Relaxed point defects in TaNbC2 (R-3m)

Each is one defect in a periodic cell, named by the atoms that it adds and removes. Nearby atoms may have rearranged, and its site needn't be the most stable one. Unless it was free, the lattice is the bulk crystal's, which may come from another functional.

Sb in place of one Nb atom (C30Nb14SbTa15), relaxed in r2SCAN:
60
Lattice="-4.743 -8.215 0 4.743 -6.3895 -5.167 7.9049 0.9128 5.167" pbc="T T T"
Ta 3.158 -9.126 -5.16
Ta 1.576 -11.834 -5.111
Ta 4.735 -6.407 -5.104
C 1.582 -13.689 -3.891
C 3.177 -10.951 -3.891
C 4.747 -8.217 -3.892
Nb 3.174 -12.784 -2.592
Nb -1.547 -10.107 -2.588
Nb 1.582 -10.049 -2.575
Nb 4.75 -10.027 -2.589
Nb 0.078 -7.291 -2.579
Nb 3.158 -7.292 -2.572
Nb 6.357 -7.32 -2.581
Nb 1.591 -4.563 -2.579
Nb 4.718 -4.542 -2.583
C 1.585 -11.859 -1.271
C 4.744 -11.861 -1.257
C -3.162 -9.12 -1.267
C -0.003 -9.121 -1.28
C 3.155 -9.126 -1.273
C 6.329 -9.13 -1.259
C -1.582 -6.388 -1.266
C 1.579 -6.396 -1.261
C 4.751 -6.387 -1.273
C 7.917 -6.39 -1.262
C 3.172 -3.642 -1.258
C 0.014 -3.653 -1.24
Ta 4.756 -8.242 -0.053
Ta 3.129 -5.457 -0.058
Ta 6.341 -5.454 -0.06
Ta 3.174 -10.951 -0.003
Ta 6.314 -10.94 0.018
Ta 1.57 -8.229 0.008
Ta 7.923 -8.225 -0.015
Ta 0.019 -5.458 -0.005
Ta 9.49 -5.475 0.002
Ta 1.585 -2.765 -0.001
Ta 4.747 -2.706 0.004
Ta -1.539 -8.23 0.061
C 6.319 -1.819 1.243
C 4.742 -10.032 1.271
C 7.908 -10.034 1.262
C 0.01 -7.291 1.264
C 3.171 -7.299 1.269
C 6.327 -7.296 1.268
C 9.494 -7.303 1.26
C 1.592 -4.566 1.283
C 4.751 -4.567 1.27
C 7.902 -4.568 1.266
C 11.063 -4.559 1.265
C 3.161 -1.83 1.261
Nb 3.126 -9.197 2.587
Nb 1.512 -6.395 2.582
Sb 4.747 -6.388 2.585
Nb 3.136 -3.58 2.591
Nb 6.368 -3.577 2.582
Nb 4.741 -0.909 2.582
C 3.167 -5.478 3.902
C 4.752 -2.743 3.899
C 6.334 0.008 3.904
